Relaxed structures from a DFT study of an adatom of Sb on free-standing monolayer PdSe2 (pentagonal)

They can include metastable forms and reference structures, such as a clean host or a free molecule. Learned potentials proposed many of the starting structures, and made any amorphous part.

A slab (Pd24SbSe48, charge -2, net moment 3 μB), relaxed in r2SCAN+rVV10:
73
Lattice="16.9274 11.692 0 -16.9274 11.692 0 0 0 18" pbc="T T F"
Se -2.836 4.381 7.259
Se -6.946 7.309 7.418
Se 8.402 16.011 7.426
Se -1.167 7.273 7.468
Se 2.821 10.145 7.525
Se -2.835 10.226 7.484
Se 10.096 13.042 7.54
Se 4.421 13.092 7.548
Se -0.961 1.315 7.583
Se -1.223 13.155 7.63
Se 4.399 7.171 7.693
Se 8.519 10.106 7.688
Se -8.561 10.213 7.69
Se 2.78 16.034 7.741
Se -6.933 13.139 7.751
Se 10.074 7.232 7.93
Se -8.514 16 7.896
Se -2.805 16.095 7.929
Se 4.341 18.96 7.925
Pd -0.555 3.733 8.043
Se 2.62 4.186 8.07
Pd -3.436 6.583 8.077
Pd 10.651 15.334 8.108
Pd -0.631 9.5 8.249
Pd -9.094 6.536 8.294
Pd 5.013 9.445 8.347
Pd -6.295 9.497 8.265
Se 14.391 10.176 8.346
Pd 2.219 12.369 8.316
Pd 7.873 12.374 8.307
Se -12.765 13.028 8.294
Se -1.137 19.003 8.257
Pd 2.171 6.545 8.445
Se -14.231 10.103 8.433
Pd -3.439 12.413 8.368
Pd 5.027 15.299 8.363
Pd 13.631 12.465 8.493
Pd 7.819 6.541 8.593
Pd 10.722 9.497 8.586
Pd -9.124 12.409 8.576
Pd -6.272 15.316 8.6
Pd -0.599 15.297 8.588
Se -4.027 3.078 8.844
Pd 4.906 3.592 8.772
Se -5.644 5.876 8.81
Pd -11.913 9.431 8.782
Pd 2.222 18.151 8.81
Pd -3.41 18.266 8.815
Se -4.054 8.777 8.926
Se 7.28 14.613 9.001
Se -0.069 5.881 9.084
Se 1.563 8.801 9.05
Se -5.646 11.672 9.116
Se -0.004 11.692 9.067
Se 5.637 11.692 9.053
Se 11.362 11.787 9.139
Se -9.618 8.723 9.224
Se 7.206 8.804 9.206
Se 1.642 14.542 9.211
Se 5.696 17.475 9.207
Se 5.567 5.871 9.309
Se -4.048 14.583 9.295
Se -9.747 14.614 9.407
Se -5.652 17.517 9.434
Pd -0.488 21.06 9.402
Se -11.242 11.651 9.526
Pd -14.701 12.213 9.533
Se 0.032 17.405 9.596
Se -4.074 20.49 9.582
Se 1.747 20.227 9.963
Sb -0.869 1.922 10.109
Se 1.637 2.679 10.486
Se 0.273 22.981 10.741

A slab (Pd24SbSe48, charge +1), relaxed in HSE06:
73
Lattice="17.0428 11.6918 0 -17.0428 11.6918 0 0 0 17" pbc="T T F"
Se -1.274 1.417 7.095
Se -6.953 7.278 7.174
Se 8.469 15.998 7.194
Se -2.82 4.379 7.252
Se -8.548 10.183 7.272
Se -6.93 13.107 7.326
Se 4.424 13.064 7.33
Se 10.127 13.056 7.279
Se -1.228 7.247 7.401
Se 4.398 7.213 7.418
Se 10.138 7.25 7.447
Se 2.825 10.131 7.381
Se 8.53 10.121 7.371
Se -2.82 10.179 7.354
Se -1.232 13.099 7.406
Se -8.529 16.016 7.368
Se 2.816 15.988 7.386
Se 4.413 18.922 7.411
Se 2.783 4.288 7.476
Se -12.688 13.032 7.473
Se -2.815 16.054 7.49
Se -14.265 10.125 7.679
Se -1.171 18.989 7.71
Se 14.344 10.143 7.756
Pd 10.695 15.342 7.912
Pd -9.148 6.544 7.963
Pd -3.482 6.572 8.026
Pd -6.321 9.488 7.984
Pd 7.907 12.373 8.034
Pd -0.625 3.638 8.093
Pd 5.025 3.592 8.145
Pd 7.897 6.545 8.131
Pd -0.618 9.475 8.147
Pd 5.053 9.454 8.11
Pd -9.153 12.399 8.063
Pd -3.465 12.402 8.099
Pd 2.218 12.369 8.116
Pd 13.569 12.419 8.1
Pd -6.309 15.323 8.116
Pd 5.057 15.297 8.056
Pd 2.189 6.536 8.2
Pd -11.983 9.447 8.174
Pd 10.748 9.484 8.181
Pd -0.609 15.306 8.214
Pd 2.245 18.184 8.255
Pd -3.435 18.259 8.3
Pd -14.801 12.356 8.495
Se -4.153 3.022 8.669
Se -5.745 5.888 8.654
Se 7.297 14.621 8.733
Pd -0.518 21.12 8.696
Se -9.725 8.763 8.764
Se -4.118 8.792 8.772
Se -5.704 11.7 8.784
Se 5.69 11.698 8.796
Se -9.773 14.619 8.825
Se 5.717 17.52 8.799
Se 5.677 5.828 8.855
Se -0.049 5.866 8.933
Se 1.604 8.79 8.908
Se 7.273 8.776 8.865
Se -11.338 11.684 8.883
Se -0.004 11.705 8.88
Se 11.332 11.756 8.869
Se -4.1 14.617 8.874
Se 1.628 14.591 8.888
Se -5.687 17.537 8.918
Se 1.611 2.965 9.056
Se 0.051 17.48 9.066
Se -4.129 20.468 9.058
Se 1.728 20.342 9.217
Sb -1.369 1.479 9.632
Se 0.436 23.082 9.905

A slab (Pd24SbSe48, net moment 1 μB), relaxed in HSE06:
73
Lattice="17.0428 11.6918 0 -17.0428 11.6918 0 0 0 17" pbc="T T F"
Se -6.949 7.266 7.084
Se 8.479 15.993 7.103
Se -2.843 4.341 7.18
Se -1.234 7.239 7.22
Se 2.841 10.129 7.214
Se -8.552 10.181 7.174
Se -2.838 10.18 7.176
Se 10.128 13.047 7.232
Se -6.939 13.111 7.227
Se -1.242 13.105 7.226
Se 4.438 13.061 7.195
Se 2.825 15.987 7.225
Se -1.257 1.374 7.326
Se 4.427 7.202 7.293
Se 8.542 10.127 7.294
Se -8.53 16.012 7.307
Se 4.415 18.931 7.304
Se 2.808 4.268 7.397
Se 10.142 7.245 7.367
Se -12.709 13.05 7.41
Se -2.823 16.066 7.362
Se -14.264 10.121 7.622
Se -1.19 19.007 7.598
Se 14.358 10.165 7.711
Pd -9.145 6.538 7.867
Pd -3.48 6.565 7.892
Pd -6.32 9.484 7.868
Pd -0.63 9.476 7.943
Pd -3.464 12.401 7.942
Pd 2.221 12.366 7.94
Pd 7.898 12.375 7.95
Pd 5.057 15.295 7.926
Pd 10.695 15.334 7.856
Pd -0.668 3.656 8.031
Pd 2.203 6.534 8.04
Pd 5.055 9.449 7.986
Pd -9.153 12.396 7.978
Pd -6.303 15.32 8.025
Pd -0.612 15.305 8.047
Pd 5.038 3.596 8.088
Pd 7.902 6.544 8.056
Pd -11.98 9.446 8.089
Pd 10.753 9.477 8.115
Pd 13.548 12.422 8.145
Pd 2.245 18.172 8.118
Pd -3.44 18.262 8.207
Pd -14.81 12.342 8.458
Se -5.726 5.883 8.563
Se -4.107 8.795 8.621
Se 7.287 14.623 8.631
Pd -0.503 21.103 8.637
Se -4.156 3.021 8.65
Se -9.72 8.758 8.668
Se 1.584 8.787 8.709
Se -5.69 11.695 8.657
Se -0.005 11.7 8.682
Se 5.675 11.694 8.685
Se -4.085 14.609 8.746
Se 1.624 14.584 8.709
Se 5.714 17.513 8.683
Se 5.678 5.839 8.774
Se -0.038 5.887 8.761
Se 7.267 8.778 8.769
Se -11.343 11.686 8.793
Se 11.309 11.74 8.832
Se -9.762 14.608 8.771
Se -5.684 17.53 8.834
Se 1.538 2.96 8.947
Se 0.046 17.469 8.912
Se -4.118 20.467 8.994
Se 1.736 20.303 9.129
Sb -1.328 1.398 9.916
Se 0.501 23.005 9.904

A slab (Pd24SbSe48, net moment 1 μB), relaxed in HSE06:
73
Lattice="17.0428 11.6918 0 -17.0428 11.6918 0 0 0 17" pbc="T T F"
Se -6.951 7.272 7.091
Se 8.477 16.003 7.106
Se -2.847 4.35 7.176
Se -1.239 7.247 7.212
Se 2.836 10.14 7.193
Se -8.554 10.185 7.172
Se -2.842 10.186 7.17
Se -6.941 13.115 7.209
Se -1.244 13.112 7.211
Se 4.435 13.072 7.181
Se 10.126 13.06 7.22
Se 2.825 15.995 7.218
Se -1.257 1.384 7.321
Se 4.423 7.211 7.26
Se 10.141 7.254 7.328
Se 8.541 10.139 7.262
Se -8.531 16.018 7.272
Se -2.823 16.074 7.336
Se 4.416 18.938 7.304
Se 2.804 4.276 7.373
Se -12.711 13.055 7.392
Se -14.265 10.127 7.614
Se -1.19 19.016 7.577
Se 14.357 10.175 7.689
Pd -9.148 6.546 7.873
Pd -3.483 6.573 7.893
Pd -6.322 9.492 7.869
Pd -0.633 9.484 7.932
Pd -3.466 12.41 7.929
Pd 2.219 12.375 7.926
Pd 7.896 12.383 7.932
Pd 5.055 15.303 7.922
Pd 10.693 15.342 7.857
Pd -0.669 3.666 8.019
Pd 2.202 6.543 8.017
Pd 7.901 6.552 8.017
Pd 5.053 9.457 7.957
Pd -9.155 12.403 7.964
Pd -6.306 15.328 7.995
Pd -0.615 15.313 8.029
Pd 5.036 3.604 8.06
Pd -11.981 9.454 8.086
Pd 10.751 9.486 8.083
Pd 13.546 12.43 8.131
Pd 2.243 18.18 8.11
Pd -3.441 18.27 8.178
Pd -14.812 12.351 8.443
Se -4.156 3.027 8.647
Se -5.727 5.89 8.569
Se -4.107 8.804 8.622
Se -5.692 11.706 8.647
Se 7.284 14.627 8.627
Pd -0.506 21.111 8.619
Se 5.677 5.848 8.739
Se -0.037 5.896 8.748
Se -9.723 8.767 8.671
Se 1.585 8.794 8.69
Se 7.266 8.784 8.733
Se -0.007 11.708 8.668
Se 5.673 11.699 8.664
Se -9.763 14.62 8.742
Se -4.088 14.621 8.722
Se 1.62 14.592 8.698
Se 5.71 17.519 8.685
Se -11.344 11.697 8.782
Se 11.306 11.744 8.813
Se -5.688 17.54 8.798
Se 1.54 2.97 8.93
Se 0.041 17.477 8.895
Se -4.122 20.474 8.965
Se 1.731 20.31 9.12
Sb -1.327 1.407 9.909
Se 0.499 23.013 9.889

A slab (Pd24SbSe48, charge -1), relaxed in HSE06:
73
Lattice="17.0428 11.6918 0 -17.0428 11.6918 0 0 0 17" pbc="T T F"
Se -6.955 7.268 6.9
Se 2.856 10.147 6.907
Se -2.852 10.186 6.914
Se 4.46 13.084 6.944
Se 8.501 16.001 6.931
Se -2.807 4.307 6.989
Se -1.215 7.216 6.979
Se 4.476 7.209 7.032
Se -8.57 10.204 7.027
Se -1.26 13.127 6.987
Se 2.823 16.014 7.015
Se 2.885 4.302 7.149
Se 10.15 13.037 7.115
Se -6.972 13.127 7.113
Se 8.561 10.128 7.166
Se -2.842 16.088 7.249
Se 4.394 18.963 7.172
Se 10.154 7.245 7.284
Se -8.544 15.998 7.252
Se -1.237 1.29 7.517
Se -12.865 13.112 7.458
Pd -0.63 9.478 7.648
Se -14.297 10.145 7.64
Pd 2.235 12.378 7.647
Se -1.209 19.026 7.572
Pd -9.147 6.545 7.692
Pd -3.458 6.552 7.661
Pd 2.257 6.562 7.73
Pd -6.324 9.485 7.675
Pd 5.053 9.464 7.738
Pd -3.467 12.398 7.73
Pd 5.055 15.312 7.708
Pd 10.715 15.333 7.699
Se 14.364 10.161 7.818
Pd 7.9 12.384 7.779
Pd -0.655 3.64 7.92
Pd 7.901 6.55 7.939
Pd -9.184 12.408 7.874
Pd -6.308 15.314 7.934
Pd -0.619 15.304 7.86
Pd 5.039 3.636 8.003
Pd -12 9.463 7.992
Pd 2.241 18.165 7.987
Pd 10.744 9.475 8.054
Pd 13.522 12.409 8.126
Pd -3.454 18.256 8.166
Se -5.699 5.887 8.36
Se -4.091 8.787 8.369
Se 1.589 8.808 8.394
Se 0.015 11.691 8.38
Se 7.277 14.632 8.432
Se -4.127 3.032 8.506
Se 0.048 5.886 8.497
Se -9.727 8.761 8.505
Se -5.68 11.682 8.476
Se 5.66 11.715 8.46
Se 1.629 14.572 8.464
Se 5.713 17.516 8.502
Se 5.653 5.888 8.606
Se 7.228 8.785 8.599
Pd -14.867 12.283 8.642
Se -4.078 14.584 8.603
Se -11.378 11.707 8.7
Se -9.775 14.602 8.728
Pd -0.509 21.058 8.719
Se 11.273 11.749 8.767
Se 0.055 17.432 8.789
Se -5.702 17.517 8.763
Se -4.165 20.436 9.006
Se 1.754 20.247 9.099
Se 1.273 2.822 9.314
Sb -0.92 1.585 10.068
Se 0.525 22.844 10.1

A slab (Pd24SbSe48, charge +1), relaxed in rev-vdW-DF2:
73
Lattice="17.0348 11.7633 0 -17.0348 11.7633 0 0 0 18" pbc="T T F"
Se -1.248 1.421 7.589
Se -6.946 7.327 7.598
Se 8.45 16.097 7.642
Se -2.824 4.408 7.728
Se -8.553 10.252 7.67
Se -6.92 13.2 7.727
Se -2.816 10.244 7.794
Se 4.428 13.148 7.801
Se 10.131 13.135 7.759
Se -8.529 16.133 7.784
Se 2.806 16.086 7.833
Se 4.41 19.04 7.822
Se 2.756 4.329 7.924
Se -1.21 7.29 7.88
Se 4.392 7.271 7.88
Se 10.139 7.311 7.9
Se 2.813 10.2 7.857
Se 8.52 10.194 7.85
Se -12.691 13.125 7.868
Se -1.218 13.188 7.851
Se -2.81 16.166 7.924
Se -14.282 10.19 8.08
Se 14.353 10.22 8.221
Se -1.162 19.123 8.167
Pd -9.147 6.586 8.423
Pd -6.323 9.548 8.429
Pd 10.681 15.437 8.404
Pd -3.48 6.612 8.517
Pd -9.152 12.477 8.486
Pd 5.053 15.393 8.546
Pd 5.011 3.614 8.595
Pd -0.619 3.658 8.615
Pd 7.892 6.587 8.608
Pd -11.985 9.508 8.6
Pd -0.618 9.533 8.646
Pd 5.049 9.513 8.616
Pd 2.216 12.446 8.617
Pd -3.463 12.48 8.556
Pd 7.905 12.452 8.551
Pd 13.568 12.503 8.635
Pd -6.307 15.42 8.564
Pd 2.184 6.58 8.708
Pd 10.749 9.547 8.685
Pd -0.606 15.405 8.693
Pd 2.242 18.296 8.718
Pd -3.431 18.375 8.776
Pd -14.804 12.434 8.931
Se -4.162 3.053 9.22
Se -5.76 5.929 9.159
Se -9.72 8.82 9.234
Pd -0.509 21.261 9.186
Se -4.123 8.847 9.271
Se -11.344 11.753 9.336
Se -5.715 11.77 9.256
Se 5.68 11.765 9.338
Se -9.767 14.698 9.287
Se 7.299 14.715 9.265
Se 5.704 17.634 9.296
Se 5.669 5.85 9.36
Se 7.273 8.818 9.399
Se -0.016 11.776 9.404
Se 11.317 11.82 9.425
Se -4.096 14.7 9.359
Se 1.634 14.679 9.411
Se -5.69 17.633 9.42
Se -0.052 5.897 9.493
Se 1.607 8.842 9.454
Se 1.636 2.963 9.574
Se 0.049 17.584 9.578
Se -4.115 20.587 9.579
Se 1.753 20.464 9.708
Sb -1.386 1.521 10.175
Se -16.579 11.463 10.411

A slab (Pd24SbSe48, net moment 1 μB), relaxed in rev-vdW-DF2:
73
Lattice="17.0348 11.7633 0 -17.0348 11.7633 0 0 0 18" pbc="T T F"
Se -6.947 7.326 7.568
Se 8.455 16.098 7.596
Se -1.244 1.377 7.724
Se -2.851 4.374 7.694
Se -1.225 7.29 7.75
Se -8.559 10.26 7.663
Se -2.839 10.251 7.698
Se 4.44 13.147 7.731
Se 10.13 13.129 7.749
Se -6.93 13.21 7.741
Se 4.434 7.262 7.832
Se 2.833 10.199 7.761
Se 8.536 10.196 7.845
Se -1.233 13.197 7.762
Se -8.53 16.128 7.836
Se 2.809 16.09 7.755
Se 4.406 19.054 7.791
Se 2.804 4.317 7.907
Se 10.147 7.303 7.917
Se -12.708 13.149 7.902
Se -2.825 16.176 7.896
Se -14.281 10.19 8.093
Se -1.182 19.127 8.122
Se 14.362 10.241 8.222
Pd -9.147 6.585 8.387
Pd -3.483 6.607 8.438
Pd -6.324 9.548 8.395
Pd 10.678 15.432 8.379
Pd -0.631 9.535 8.512
Pd 2.219 12.444 8.515
Pd -9.153 12.477 8.509
Pd -3.464 12.479 8.497
Pd 7.898 12.456 8.518
Pd 5.051 15.393 8.479
Pd 5.031 3.623 8.635
Pd -0.662 3.659 8.569
Pd 2.204 6.581 8.599
Pd 7.899 6.59 8.634
Pd -11.984 9.508 8.596
Pd 5.054 9.514 8.567
Pd -6.3 15.419 8.588
Pd -0.612 15.403 8.618
Pd 10.759 9.544 8.691
Pd 13.565 12.506 8.713
Pd 2.24 18.288 8.666
Pd -3.435 18.377 8.774
Pd -14.82 12.419 8.961
Se -5.745 5.922 9.117
Se -4.171 3.051 9.23
Se -9.717 8.813 9.217
Se -4.11 8.844 9.196
Se -5.7 11.76 9.231
Se 7.292 14.72 9.212
Se 5.701 17.628 9.245
Pd -0.507 21.243 9.17
Se -0.041 5.902 9.345
Se 1.586 8.835 9.32
Se -11.352 11.752 9.342
Se -0.015 11.766 9.285
Se 5.669 11.77 9.292
Se -9.757 14.689 9.348
Se -4.079 14.691 9.34
Se 1.631 14.671 9.315
Se 5.667 5.869 9.374
Se 7.268 8.829 9.387
Se 11.312 11.818 9.43
Se -5.684 17.632 9.442
Se 1.537 2.954 9.536
Se 0.043 17.575 9.513
Se -4.098 20.595 9.588
Se 1.749 20.436 9.692
Sb -1.339 1.516 10.364
Se 0.464 23.176 10.432

A slab (Pd24SbSe48, charge -1), relaxed in rev-vdW-DF2:
73
Lattice="17.0348 11.7633 0 -17.0348 11.7633 0 0 0 18" pbc="T T F"
Se -6.957 7.327 7.42
Se -2.812 4.354 7.456
Se -1.21 7.278 7.493
Se 2.856 10.216 7.467
Se -2.855 10.259 7.465
Se 4.461 13.167 7.508
Se 8.475 16.105 7.453
Se 4.482 7.259 7.592
Se -8.578 10.275 7.563
Se 10.149 13.116 7.622
Se -1.251 13.211 7.559
Se 2.809 16.111 7.585
Se 2.859 4.325 7.683
Se 8.554 10.194 7.718
Se -6.964 13.217 7.66
Se 4.388 19.076 7.698
Se -1.203 1.291 7.847
Se 10.154 7.294 7.836
Se -8.544 16.112 7.793
Se -2.841 16.185 7.802
Se -12.849 13.194 7.946
Se -14.312 10.203 8.124
Se -1.195 19.128 8.088
Pd -3.459 6.596 8.2
Pd -6.326 9.543 8.243
Pd -0.63 9.535 8.23
Pd 10.705 15.425 8.219
Pd -9.148 6.586 8.254
Pd 2.245 6.595 8.298
Pd 5.054 9.522 8.335
Se 14.379 10.226 8.254
Pd 2.233 12.449 8.252
Pd -3.467 12.472 8.322
Pd 5.052 15.403 8.298
Pd -0.643 3.656 8.395
Pd -9.185 12.483 8.437
Pd 7.901 12.46 8.358
Pd 7.897 6.592 8.531
Pd -12.002 9.516 8.534
Pd -6.305 15.411 8.518
Pd -0.615 15.393 8.464
Pd 5.025 3.651 8.566
Pd 10.755 9.539 8.611
Pd 13.55 12.484 8.625
Pd 2.236 18.275 8.57
Pd -3.447 18.366 8.726
Se -5.704 5.912 8.926
Se -4.116 3.047 9.032
Se -4.088 8.827 8.971
Se 1.595 8.84 9.008
Se 0.008 11.748 9.019
Se 7.287 14.718 9.041
Se 0.03 5.907 9.074
Se -9.725 8.808 9.102
Se -5.688 11.743 9.089
Se 5.657 11.78 9.086
Pd -14.876 12.369 9.112
Se 1.638 14.649 9.109
Se 5.702 17.621 9.107
Se 5.64 5.907 9.229
Se 7.235 8.836 9.231
Se -4.073 14.664 9.226
Pd -0.513 21.195 9.22
Se -11.386 11.766 9.276
Se 11.301 11.824 9.331
Se -9.784 14.684 9.317
Se 0.047 17.534 9.414
Se -5.698 17.62 9.375
Se -4.13 20.573 9.562
Se 1.756 20.38 9.682
Se 1.298 2.848 9.8
Sb -1.045 1.65 10.463
Se 0.464 23.041 10.58
